Relaxed point defects in HfSn2Ba3O9 (P4/mmm)

Each is one defect in a periodic cell, named by the atoms that it adds and removes. Nearby atoms may have rearranged, and its site needn't be the most stable one. Unless it was free, the lattice is the bulk crystal's, which may come from another functional.

One interstitial O atom (Ba24Hf8O73Sn16, charge -1, atomic moments summing to 0.9 μB), loosely relaxed in r2SCAN:
121
Lattice="8.3076 8.3076 0 -8.3076 8.3076 0 0 0 12.4006" pbc="T T T"
O 0.066 2.079 0.016
O -2.077 4.153 0.015
Hf 0.005 4.158 0.014
O 2.077 4.214 0.015
Hf 4.148 4.158 0.014
O -4.221 6.227 0.016
O -0.011 6.234 0.015
O 4.165 6.233 0.014
Hf -8.169 8.307 0.017
Hf -4.293 8.307 0.017
O -2.105 8.306 0.017
Hf -0.047 8.307 0.014
O 2.077 8.306 0.015
Hf 4.201 8.307 0.014
O 6.259 8.306 0.017
O -4.221 10.386 0.016
O -0.011 10.38 0.015
O 4.164 10.38 0.014
O 2.077 12.4 0.015
O -2.077 12.46 0.015
Hf 0.005 12.455 0.014
Hf 4.148 12.455 0.014
O 0.066 14.534 0.017
O -6.231 8.306 0.987
O 0.023 4.16 2.093
O 4.13 4.16 2.093
Ba -2.095 6.253 2.084
Ba 2.077 6.253 2.091
Ba 6.247 6.253 2.084
O -3.91 8.306 2.126
O -0.032 8.307 2.093
O 4.186 8.307 2.093
O 8.063 8.306 2.126
Ba -2.095 10.36 2.083
Ba 2.076 10.359 2.089
Ba 6.248 10.36 2.083
O 0.023 12.453 2.093
O 4.13 12.453 2.093
Ba 2.077 2.212 2.19
Ba 2.078 14.401 2.19
O -2.078 4.153 4.114
O -0.006 6.237 4.142
O 4.159 6.237 4.143
O -6.231 8.307 4.101
Sn -4.15 8.307 4.146
O 2.077 8.307 4.083
Sn 8.304 8.307 4.146
O -0.007 10.376 4.142
O 4.16 10.377 4.142
O -2.078 12.461 4.115
O 0.007 2.091 4.169
Sn -0.012 4.171 4.161
O 2.076 4.195 4.213
Sn 4.165 4.171 4.161
O -4.161 6.215 4.17
Sn -0.001 8.306 4.159
Sn 4.154 8.306 4.159
O -4.16 10.399 4.169
Sn -0.013 12.442 4.16
O 2.076 12.417 4.213
Sn 4.165 12.442 4.161
O 0.007 14.522 4.169
O -2.065 8.306 4.273
O 6.218 8.306 4.274
Ba -2.064 2.07 6.218
O -4.101 4.131 6.217
O -0.054 4.174 6.217
Ba -6.23 6.24 6.218
Ba -2.088 6.236 6.218
Ba 2.077 6.236 6.217
O -8.233 8.306 6.219
O -4.229 8.307 6.219
O 0.104 8.307 6.217
O 4.049 8.307 6.216
Ba -6.23 10.374 6.218
Ba -2.089 10.377 6.218
Ba 2.077 10.377 6.217
O -0.054 12.439 6.217
O -4.101 12.482 6.217
Ba -2.065 14.542 6.218
O 2.076 4.195 8.22
O -2.065 8.307 8.164
O 6.219 8.307 8.162
O 2.076 12.417 8.22
O 0.007 2.091 8.264
O -2.077 4.153 8.318
Sn -0.012 4.171 8.272
Sn 4.165 4.17 8.272
O -4.161 6.215 8.264
O -0.006 6.236 8.289
O 4.16 6.236 8.289
O -6.231 8.307 8.336
Sn -4.15 8.307 8.291
Sn -0.001 8.307 8.273
O 2.077 8.308 8.349
Sn 4.154 8.307 8.272
Sn 8.304 8.307 8.291
O -4.161 10.398 8.264
O -0.006 10.377 8.289
O 4.16 10.377 8.29
Sn -0.012 12.443 8.272
Sn 4.165 12.443 8.272
O -2.077 12.46 8.318
O 0.007 14.523 8.264
Ba 2.077 2.213 10.242
Ba 2.076 14.401 10.242
O 0.023 4.16 10.337
O 4.131 4.16 10.337
Ba -2.095 6.253 10.348
Ba 2.076 6.253 10.339
Ba 6.248 6.253 10.348
O -3.91 8.306 10.31
O -0.033 8.307 10.336
O 4.186 8.307 10.335
O 8.062 8.306 10.31
Ba -2.095 10.36 10.349
Ba 2.076 10.359 10.341
Ba 6.249 10.36 10.349
O 0.023 12.453 10.337
O 4.131 12.453 10.337
O -6.231 8.306 11.448

One interstitial Ba atom (Ba25Hf8O72Sn16, charge +2), loosely relaxed in r2SCAN:
121
Lattice="8.3076 8.3076 0 -8.3076 8.3076 0 0 0 12.4006" pbc="T T T"
Ba -2.079 6.213 2.023
Ba 2.075 6.266 2.038
Ba -2.053 10.368 2.033
Ba 6.204 10.368 2.033
Ba -2.078 14.521 2.022
Ba 2.075 14.471 2.036
O -0.031 0.03 2.055
O -0.033 4.088 2.056
O -4.127 8.337 2.055
O 0.008 8.313 2.063
O 4.142 8.312 2.063
Ba -6.233 10.365 2.093
Ba 2.075 10.366 2.07
O -4.124 12.396 2.056
O 0.007 12.423 2.063
O 4.144 12.423 2.062
O 2.076 4.403 3.966
O -6.233 8.023 3.969
O -2.086 4.022 4.097
Sn -0.069 4.184 4.064
O -4.05 6.178 4.07
O -0.106 6.245 4.07
O 4.257 6.244 4.07
Sn -4.088 8.237 4.063
Sn 8.237 8.237 4.063
Sn -0.013 8.312 4.109
O 2.075 8.262 4.137
Sn 4.164 8.312 4.109
O -2.071 8.405 4.094
O 6.221 8.405 4.093
O 0.057 10.366 4.139
O 4.094 10.367 4.139
O -2.07 12.33 4.097
Sn -0.013 12.419 4.108
Sn 4.164 12.419 4.108
Sn -4.088 12.491 4.064
O 2.076 12.473 4.134
O -0.107 14.486 4.07
O 0.211 2.058 4.309
O -4.368 10.365 4.309
Ba 2.075 3.41 6.194
O -0.162 4.356 6.198
O 4.314 4.355 6.198
Ba -2.078 6.21 6.198
Ba 2.075 6.563 6.194
O -3.994 8.07 6.197
O -0.014 8.293 6.196
O 4.164 8.293 6.196
Ba -6.234 9.02 6.195
Ba -2.094 10.366 6.198
Ba 2.076 10.365 6.195
Ba 6.245 10.366 6.197
O -0.009 12.441 6.196
O 4.159 12.442 6.196
Ba 2.076 14.173 6.196
Ba -2.079 14.518 6.199
O -0.165 16.377 6.197
O 0.212 2.058 8.085
O -4.37 10.366 8.085
O -2.087 4.023 8.297
Sn -0.071 4.185 8.332
O -4.051 6.179 8.323
O -0.105 6.245 8.325
O 4.256 6.245 8.323
Sn -4.087 8.237 8.332
Sn 8.237 8.237 8.331
Sn -0.014 8.313 8.284
O 2.075 8.263 8.255
Sn 4.164 8.313 8.284
O -2.07 8.405 8.3
O 6.221 8.405 8.3
O 0.057 10.367 8.254
O 4.093 10.367 8.254
O -2.069 12.329 8.298
Sn -0.013 12.42 8.284
Sn 4.163 12.42 8.284
Sn -4.085 12.492 8.332
O 2.076 12.472 8.258
O -0.106 14.487 8.324
O 2.076 4.402 8.427
O -6.233 8.025 8.426
O -0.031 0.03 10.339
O -0.032 4.088 10.34
O -4.126 8.337 10.34
O 0.009 8.313 10.331
O 4.142 8.313 10.331
Ba -6.232 10.365 10.307
Ba 2.076 10.367 10.325
O -4.124 12.395 10.34
O 0.008 12.423 10.331
O 4.143 12.422 10.331
Ba -2.079 6.213 10.37
Ba 2.075 6.267 10.358
Ba -2.053 10.368 10.361
Ba 6.203 10.368 10.36
Ba -2.079 14.52 10.37
Ba 2.075 14.47 10.357
O -0.029 2.06 12.398
Hf 0.003 4.129 12.399
O 2.075 4.103 12.398
O -2.08 4.175 12.397
O -4.189 6.216 12.398
O 0.031 6.211 12.398
O 4.12 6.211 12.398
O -6.232 8.324 12.398
Hf -4.16 8.299 12.398
O -2.077 8.252 12.398
Hf 0.002 8.297 12.398
O 2.075 8.343 12.397
Hf 4.149 8.297 12.397
O 6.227 8.252 12.397
O -4.128 10.368 12.398
O -0.056 10.368 12.397
O 4.206 10.367 12.398
Hf -4.16 12.436 12.398
Hf 0.001 12.438 12.397
O 2.075 12.391 12.397
Hf 4.15 12.438 12.397
O -2.077 12.483 12.397
O 0.032 14.524 12.397
Hf 0.003 16.607 12.398

One interstitial Hf atom (Ba24Hf9O72Sn16, charge +4), loosely relaxed in r2SCAN:
121
Lattice="8.3076 8.3076 0 -8.3076 8.3076 0 0 0 12.4006" pbc="T T T"
O 0.006 2.14 0.034
O -4.159 10.446 0.038
O -2.146 8.312 0.071
O 6.301 8.317 0.068
O -6.229 8.574 0.517
Ba 2.076 2.998 1.71
Ba -2.073 2.105 2.05
O -0.07 4.282 2.044
O 4.224 4.281 2.046
Ba 2.078 6.423 2.046
Ba -2.075 10.41 2.047
Ba 2.076 14.13 2.021
O -4.108 4.129 2.078
Ba -2.068 6.212 2.066
Ba 6.22 6.221 2.059
O 0.013 8.308 2.072
O 4.141 8.312 2.073
Ba 2.073 10.355 2.09
O -0.05 12.436 2.078
O -4.348 8.082 2.19
O 0.191 16.411 2.191
Hf -6.225 8.841 2.63
O 0.564 1.802 3.809
O -4.735 10.081 3.8
O 2.081 4.343 4.038
Sn 0.014 4.201 4.11
Sn 4.143 4.223 4.112
Sn 0.014 8.311 4.147
Sn 4.141 8.316 4.149
O -2.047 8.48 4.08
O 6.201 8.489 4.085
O 0.099 10.364 4.137
O 4.05 10.367 4.135
O 2.075 12.519 4.143
O -2.004 3.905 4.154
O -3.899 6.135 4.217
O -0.124 6.248 4.168
O 4.286 6.258 4.169
O -6.244 7.73 4.189
O 2.077 8.215 4.155
O -2.154 12.206 4.154
Sn -0.031 12.398 4.158
Sn 4.183 12.399 4.158
O -0.268 14.443 4.208
Sn -3.987 8.144 4.265
Sn 8.143 8.149 4.263
O 0.06 4.026 6.141
O -4.212 12.333 6.14
O -0.021 0.041 6.232
Ba 2.077 6.25 6.208
O -0.043 8.306 6.208
O 4.194 8.31 6.209
O -4.135 8.353 6.231
Ba -6.231 10.358 6.213
Ba 2.075 10.365 6.216
O -0.003 12.425 6.211
O 4.155 12.419 6.211
Ba -2.027 6.173 6.276
Ba -2.034 10.371 6.269
Ba 6.191 10.372 6.269
Ba 2.078 14.411 6.292
Ba -2.125 14.486 6.279
Sn 0.009 4.135 8.228
O -2.065 4.164 8.229
O 0.026 6.212 8.222
O 4.129 6.213 8.223
O -6.23 8.312 8.24
Sn -4.161 12.445 8.228
O -2.088 12.471 8.23
O -0.006 2.063 8.3
O 2.078 4.116 8.266
O -4.173 6.226 8.273
Sn -8.289 8.302 8.298
Sn -4.171 8.3 8.297
O -2.104 8.273 8.321
Sn -0.004 8.302 8.264
O 2.076 8.328 8.255
Sn 4.157 8.302 8.264
O 6.258 8.274 8.323
O -4.147 10.371 8.299
O -0.04 10.372 8.278
O 4.193 10.373 8.281
Sn -0.005 12.44 8.263
O 2.077 12.423 8.287
Sn 4.159 12.44 8.262
O 0.018 14.535 8.274
Ba 2.075 2.143 10.279
O -4.142 4.152 10.313
O -0.052 4.176 10.275
Ba -2.105 6.252 10.262
Ba 2.08 6.282 10.257
O -0.025 8.306 10.323
O 4.178 8.309 10.323
Ba -2.066 10.383 10.284
Ba 2.075 10.366 10.288
Ba 6.224 10.385 10.283
O -4.1 12.478 10.276
O -0.01 12.462 10.313
Ba 2.079 14.471 10.265
Ba -2.054 14.558 10.264
O -8.173 8.32 10.388
O -4.287 8.324 10.387
O 2.078 4.398 12.207
Hf -0.102 4.256 12.266
Hf 4.258 4.258 12.265
Hf -0.001 0.021 12.394
O -2.104 4.235 12.352
O -4.279 6.255 12.387
O -0.065 6.282 12.363
O 4.219 6.282 12.36
Hf -4.151 8.324 12.392
Hf -0.01 8.338 12.386
O 2.077 8.342 12.388
Hf 4.163 8.337 12.387
O -0.073 10.394 12.385
O 4.226 10.394 12.386
Hf 0.001 12.444 12.36
O 2.077 12.371 12.389
Hf 4.153 12.446 12.36
O -2.049 12.543 12.351
O 0.124 14.564 12.392

One interstitial Sn atom (Ba24Hf8O72Sn17, charge +4), loosely relaxed in r2SCAN:
121
Lattice="8.3076 8.3076 0 -8.3076 8.3076 0 0 0 12.4006" pbc="T T T"
O 0.114 2.076 0.001
O 2.078 4.043 0
Hf -0.131 4.283 -0.001
Hf 4.287 4.286 0
Hf -4.023 8.177 0
O -2.068 8.322 -0.001
O 2.077 8.304 -0.001
Hf 4.118 8.343 -0.001
O 6.221 8.326 -0.001
O -6.231 8.42 -0.001
O -4.263 10.385 0
O -0.003 10.385 0
Hf 4.117 12.426 0
O 2.076 12.464 -0.001
O 0.031 0.032 2.069
O 0.032 4.12 2.069
O 4.12 4.12 2.069
O -4.154 4.153 2.069
Ba 2.077 6.265 2.132
O -4.187 8.341 2.069
O -0.002 8.307 2.068
O 4.155 8.307 2.069
Ba -2.044 10.386 2.131
Ba 2.077 10.384 2.122
Ba 6.196 10.385 2.134
O -0.001 12.461 2.069
Ba 2.076 14.504 2.131
Ba -2.078 6.23 2.16
Ba -2.076 14.536 2.154
Ba 2.074 2.076 2.737
O -2.086 4.157 4.105
O -4.15 6.223 4.104
O -0.005 6.239 4.104
O 4.158 6.239 4.104
O -2.069 8.304 4.104
Sn 0.007 8.315 4.141
O 2.076 8.3 4.125
Sn 4.145 8.315 4.141
O 6.221 8.303 4.105
O -0.007 10.384 4.125
O 4.16 10.384 4.126
O -2.069 12.465 4.104
Sn 0.007 12.453 4.141
O 2.076 12.468 4.126
Sn 4.146 12.454 4.141
O -0.005 14.53 4.105
O -0.012 2.077 4.215
Sn -0.039 4.192 4.163
O 2.076 4.164 4.215
Sn 4.191 4.191 4.162
O -6.231 8.297 4.214
Sn -4.117 8.269 4.163
Sn 8.269 8.269 4.163
O -4.144 10.384 4.215
Ba 2.076 2.075 6.192
O -4.146 4.163 6.199
O -0.047 4.2 6.199
O 4.199 4.199 6.2
Ba -2.078 6.231 6.2
Ba 6.23 6.229 6.2
Ba 2.076 6.251 6.199
O -4.109 8.262 6.2
O -0.009 8.299 6.199
O 4.161 8.298 6.199
O 8.262 8.262 6.199
Ba -2.058 10.384 6.199
Ba 2.076 10.384 6.199
Ba 6.21 10.385 6.199
O -0.009 12.469 6.199
Ba 2.077 14.519 6.199
O -0.01 2.077 8.181
Sn -0.04 4.193 8.236
O 2.076 4.162 8.182
Sn 4.192 4.192 8.237
O -6.231 8.299 8.183
Sn -4.116 8.269 8.237
Sn 8.268 8.269 8.236
O -4.147 10.384 8.182
O -2.086 4.157 8.295
O -4.151 6.223 8.295
O -0.004 6.239 8.295
O 4.157 6.239 8.295
O -2.069 8.305 8.294
Sn 0.007 8.315 8.257
O 2.076 8.301 8.273
Sn 4.145 8.316 8.257
O 6.221 8.303 8.293
O -0.007 10.384 8.272
O 4.16 10.385 8.272
O -2.069 12.465 8.295
Sn 0.008 12.453 8.258
O 2.077 12.468 8.272
Sn 4.146 12.454 8.257
O -0.005 14.53 8.294
Ba 2.074 2.077 9.667
Ba -2.077 6.231 10.237
Ba -2.075 14.538 10.243
O 0.032 0.035 10.33
O 0.033 4.119 10.33
O 4.12 4.121 10.331
O -4.154 4.154 10.33
Ba 2.076 6.265 10.266
O -4.187 8.341 10.331
O -0.001 8.308 10.329
O 4.155 8.308 10.33
Ba -2.044 10.385 10.267
Ba 2.076 10.385 10.276
Ba 6.197 10.384 10.264
O 0 12.46 10.329
Ba 2.074 14.504 10.268
O -2.086 4.137 12.399
O -4.176 6.222 12.399
O 0.023 6.239 12.399
O 4.131 6.24 12.399
Hf 8.176 8.175 12.399
Hf 0.035 8.344 12.399
Sn -6.228 10.385 12.398
O 4.158 10.384 12.399
O -2.067 12.445 12.399
Hf 0.035 12.427 12.399
O 0.025 14.53 12.399

One interstitial Sn atom (Ba24Hf8O72Sn17, charge +2), loosely relaxed in r2SCAN:
121
Lattice="8.3076 8.3076 0 -8.3076 8.3076 0 0 0 12.4006" pbc="T T T"
Ba -2.076 2.089 2.035
Ba -2.063 6.236 2.045
Ba 6.215 6.236 2.045
Ba 2.075 10.348 2.049
Ba -2.081 10.396 2.035
Ba 2.075 2.128 2.051
O -4.126 4.188 2.055
O 0.009 4.186 2.062
O 4.141 4.185 2.062
Ba 2.075 6.247 2.071
O -8.284 8.285 2.066
O -4.181 8.286 2.066
O -0.017 8.297 2.069
O 4.168 8.298 2.069
O -0.031 12.497 2.055
Ba 2.075 14.518 2.082
O 2.075 12.251 3.973
O -0.084 2.112 4.071
Sn -4.099 4.117 4.074
O -2.07 4.249 4.089
Sn -0.018 4.188 4.104
O 2.076 4.169 4.123
Sn 4.169 4.188 4.104
O 0.033 6.246 4.136
O 4.118 6.246 4.135
Sn -4.1 8.345 4.074
Sn -0.012 8.302 4.119
O 2.075 8.348 4.129
Sn 4.162 8.302 4.119
Sn 8.251 8.344 4.073
O -4.073 10.421 4.071
O -0.097 10.365 4.08
O 4.248 10.365 4.082
Sn -0.058 12.425 4.074
O -2.086 12.557 4.089
O -4.286 6.242 4.223
O -2.085 8.234 4.155
O 6.236 8.234 4.156
O -6.233 8.593 4.189
O 0.13 14.55 4.224
O 0.063 0.261 6.197
Ba -2.072 2.088 6.197
Ba 2.076 2.522 6.196
O -0.029 4.186 6.197
O 4.18 4.187 6.197
Ba -2.091 6.214 6.198
Ba 2.075 6.273 6.197
Sn -6.233 7.796 6.197
O 0.004 8.321 6.197
O 4.146 8.32 6.197
O -4.22 8.568 6.197
Ba 2.075 10.156 6.197
Ba -2.084 10.396 6.197
O -0.163 12.289 6.197
O 4.314 12.289 6.197
Ba 2.076 13.391 6.197
Ba -2.066 14.522 6.197
O -4.287 6.244 8.17
O -2.085 8.234 8.238
O 6.236 8.234 8.238
O -6.232 8.594 8.204
O 0.13 14.551 8.17
O -0.086 2.114 8.323
Sn -4.099 4.118 8.321
Sn -0.018 4.189 8.289
O 2.076 4.168 8.271
Sn 4.169 4.189 8.289
O -2.07 4.25 8.306
O 0.035 6.246 8.258
O 4.116 6.246 8.258
Sn -4.1 8.346 8.32
Sn -0.011 8.303 8.275
O 2.075 8.349 8.264
Sn 4.162 8.303 8.274
Sn 8.251 8.346 8.321
O -4.071 10.422 8.322
O -0.097 10.366 8.314
O 4.247 10.366 8.313
Sn -0.058 12.425 8.32
O -2.086 12.558 8.305
O 2.075 12.251 8.422
Ba 2.076 2.129 10.342
O -4.126 4.189 10.34
O 0.009 4.186 10.332
O 4.142 4.186 10.332
Ba -2.064 6.237 10.349
Ba 2.076 6.248 10.323
Ba 6.214 6.237 10.349
O -8.284 8.286 10.327
O -4.181 8.286 10.327
O -0.017 8.298 10.325
O 4.168 8.298 10.325
Ba 2.075 10.348 10.347
O -0.03 12.496 10.339
Ba 2.075 14.519 10.312
Ba -2.077 2.09 10.36
Ba -2.081 10.397 10.36
O 0.027 2.082 12.397
O -2.075 4.131 12.398
Hf -4.156 4.164 12.398
Hf 0.002 4.168 12.398
O 2.075 4.193 12.398
Hf 4.148 4.169 12.397
O -4.132 6.24 12.398
O -0.045 6.24 12.397
O 4.195 6.24 12.398
Hf -8.296 8.308 12.397
O -6.232 8.289 12.397
Hf -4.168 8.308 12.397
O -2.089 8.344 12.397
Hf -0.004 8.31 12.398
O 2.075 8.274 12.398
Hf 4.155 8.31 12.398
O 6.24 8.344 12.397
O -4.184 10.39 12.397
O 0.024 10.392 12.398
O 4.127 10.392 12.398
O -2.082 12.439 12.397
Hf -0.001 12.472 12.398
O 2.075 12.504 12.398
O -0.025 14.547 12.397

One interstitial Sn atom (Ba24Hf8O72Sn17, charge +3, atomic moments summing to 0.9 μB), loosely relaxed in r2SCAN:
121
Lattice="8.3076 8.3076 0 -8.3076 8.3076 0 0 0 12.4006" pbc="T T T"
Ba -2.088 2.093 2.029
Ba 2.076 2.132 2.049
Ba -2.049 6.228 2.032
Ba 6.199 6.229 2.031
Ba -2.069 10.401 2.03
Ba 2.076 10.352 2.049
O -4.136 4.192 2.058
O 0.003 4.169 2.06
O 4.148 4.168 2.06
Ba 2.076 6.247 2.065
O -8.271 8.29 2.062
O -4.194 8.29 2.062
O -0.018 8.301 2.067
O 4.168 8.301 2.066
O -0.021 12.5 2.057
Ba 2.076 14.508 2.057
O 2.075 12.269 4.023
O -0.053 2.098 4.103
Sn -4.105 4.116 4.075
O -2.075 4.232 4.103
Sn -0.021 4.188 4.098
O 2.076 4.183 4.124
Sn 4.173 4.188 4.098
O 0.022 6.244 4.128
O 4.129 6.244 4.128
Sn -4.073 8.336 4.052
Sn -0.004 8.304 4.118
O 2.076 8.34 4.128
Sn 4.156 8.304 4.116
Sn 8.224 8.337 4.053
O -4.103 10.405 4.103
O -0.082 10.368 4.089
O 4.233 10.368 4.088
Sn -0.051 12.424 4.075
O -2.081 12.54 4.102
O -4.293 6.252 4.242
O -2.077 8.247 4.17
O 6.228 8.248 4.17
O -6.232 8.526 4.225
O 0.137 14.56 4.242
O 0.089 0.191 6.198
Ba -2.084 2.093 6.197
Ba 2.076 2.567 6.196
O -0.022 4.198 6.197
O 4.173 4.198 6.196
Ba -2.06 6.21 6.197
Ba 6.211 6.21 6.197
Ba 2.075 6.304 6.197
Sn -6.233 7.937 6.198
O 0.009 8.319 6.197
O 4.141 8.319 6.196
O -4.246 8.498 6.198
Ba 2.076 10.17 6.197
Ba -2.073 10.4 6.197
O -0.12 12.296 6.197
O 4.271 12.295 6.197
Ba 2.076 13.524 6.197
O -4.293 6.253 8.152
O -2.077 8.247 8.224
O 6.227 8.247 8.225
O -6.232 8.527 8.171
O 0.137 14.56 8.152
O -0.054 2.098 8.291
Sn -4.106 4.116 8.318
O -2.075 4.232 8.291
Sn -0.021 4.187 8.296
O 2.076 4.183 8.269
Sn 4.173 4.187 8.295
O 0.021 6.244 8.265
O 4.129 6.244 8.266
Sn -4.073 8.337 8.343
Sn -0.005 8.304 8.277
O 2.075 8.34 8.265
Sn 4.155 8.304 8.277
Sn 8.224 8.337 8.343
O -4.103 10.405 8.291
O -0.082 10.368 8.305
O 4.233 10.368 8.305
Sn -0.051 12.424 8.319
O -2.082 12.54 8.291
O 2.075 12.269 8.371
Ba 2.075 2.132 10.345
O -4.136 4.192 10.336
O 0.004 4.169 10.334
O 4.148 4.168 10.333
Ba 2.075 6.247 10.329
O -8.271 8.29 10.333
O -4.194 8.29 10.333
O -0.017 8.301 10.328
O 4.168 8.301 10.328
Ba 2.075 10.352 10.345
O -0.021 12.5 10.337
Ba 2.075 14.508 10.338
Ba -2.088 2.093 10.365
Ba -2.049 6.228 10.363
Ba 6.199 6.228 10.363
Ba -2.069 10.401 10.365
O 0.022 2.08 12.398
O -2.077 4.138 12.397
Hf -4.157 4.163 12.397
Hf 0.001 4.163 12.397
O 2.075 4.171 12.397
Hf 4.15 4.163 12.397
O -4.135 6.237 12.397
O -0.032 6.235 12.398
O 4.182 6.236 12.397
Hf -8.297 8.308 12.398
O -6.232 8.296 12.398
Hf -4.168 8.308 12.398
O -2.089 8.336 12.398
Hf -0.003 8.31 12.398
O 2.075 8.286 12.397
Hf 4.153 8.31 12.397
O 6.239 8.336 12.397
O -4.179 10.387 12.397
O 0.014 10.393 12.398
O 4.136 10.393 12.397
O -2.08 12.445 12.397
Hf 0 12.471 12.397
O 2.075 12.495 12.397
O -0.022 14.545 12.397

O in place of one Ba atom (Ba23Hf8O73Sn16, charge -2), loosely relaxed in r2SCAN:
120
Lattice="8.3076 8.3076 0 -8.3076 8.3076 0 0 0 12.4006" pbc="T T T"
Hf 0.037 4.12 -0.001
Hf 4.12 4.122 0.032
O -0.01 6.243 0.01
Hf -4.188 8.346 0.029
O -2.07 8.324 -0.001
O 2.091 8.309 0.002
Hf 4.173 8.307 0.008
O 0.02 10.394 0.007
O 4.142 10.392 0.009
Hf -0.005 12.492 0.007
O 2.084 12.481 0.008
O 6.263 8.351 0.064
O 0.319 1.088 1.727
Ba -2.104 2.109 2.097
O -4.153 4.159 2.077
O -0.059 4.162 2.057
O 4.208 4.21 2.071
Ba -6.185 6.242 2.089
Ba -2.063 6.232 2.079
Ba 2.071 6.18 2.084
Ba 6.205 6.207 2.085
O -4.115 8.254 2.074
O 0.011 8.319 2.071
O 4.148 8.314 2.08
Ba -2.121 10.387 2.09
Ba 2.071 10.386 2.078
O 0.005 12.483 2.081
O 0.041 16.298 2.197
Sn 0.03 4.104 4.104
Sn 4.124 4.123 4.11
Sn -4.147 4.164 4.139
O -2.075 4.156 4.136
O -4.151 6.234 4.136
O 0.001 6.223 4.114
O 4.163 6.23 4.134
Sn -4.185 8.34 4.116
O -2.076 8.305 4.128
Sn -0.002 8.303 4.125
O 2.081 8.314 4.131
Sn 4.163 8.3 4.136
O 6.248 8.308 4.132
O 0.008 10.389 4.113
O 4.149 10.386 4.139
O -2.079 12.462 4.136
Sn -0.007 12.469 4.14
O 2.079 12.46 4.132
O 2.076 4.23 4.223
Sn -8.276 8.327 4.247
O -4.071 10.385 4.232
O -0.012 14.535 4.184
O -0.087 2.058 4.343
O -6.233 8.227 4.278
Ba -2.08 2.101 6.217
Ba 2.098 2.099 6.178
O -0.015 4.188 6.198
O 4.174 4.181 6.199
Ba -6.213 6.232 6.211
Ba -2.065 6.236 6.169
Ba 2.073 6.22 6.182
O -4.124 8.288 6.204
O 0.016 8.339 6.187
O 4.153 8.312 6.199
Ba -2.085 10.386 6.19
Ba 2.076 10.386 6.198
O 0.008 12.438 6.206
O 4.147 12.464 6.201
Ba -2.089 14.523 6.195
O -0.026 16.573 6.265
O 0.013 6.26 8.208
O -4.134 10.392 8.245
Sn 0 0.004 8.284
O 0.001 2.093 8.28
Sn -4.155 4.161 8.264
O -2.086 4.161 8.26
Sn 0.001 4.18 8.254
O 2.085 4.157 8.25
Sn 4.16 4.162 8.26
O -4.159 6.231 8.269
O 4.151 6.241 8.272
O -6.225 8.322 8.27
Sn -4.142 8.312 8.261
O -2.065 8.313 8.259
Sn 0.004 8.315 8.257
O 2.084 8.331 8.273
Sn 4.156 8.311 8.267
O 6.225 8.316 8.269
O 0.012 10.387 8.273
O 4.135 10.39 8.257
O 2.079 12.448 8.264
O -2.07 12.474 8.272
Sn 0.002 12.463 8.268
O 0.013 14.53 8.271
Ba -2.077 2.108 10.305
Ba 2.1 2.103 10.311
O 4.162 4.162 10.318
O 0 4.312 10.287
Ba -6.22 6.24 10.328
Ba -2.061 6.248 10.336
Ba 2.071 6.235 10.325
O -4.125 8.316 10.314
O 0.01 8.316 10.32
O 4.18 8.328 10.332
Ba -2.084 10.386 10.328
Ba 2.074 10.387 10.327
O 0.013 12.453 10.327
O 4.145 12.454 10.323
Ba -2.077 14.534 10.342
O -0.019 16.563 10.305
O -0.023 2.147 11.979
O 2.085 4.256 12.322
O -6.213 8.191 12.266
O -4.085 10.39 12.322
Hf 0.05 0.079 12.364
O -2.073 4.15 12.388
Hf -4.137 4.17 12.397
O -4.117 6.233 12.39
O 4.196 6.241 12.392
Hf -0.003 8.303 12.399
O -2.073 12.459 12.394
O -0.022 14.552 12.374
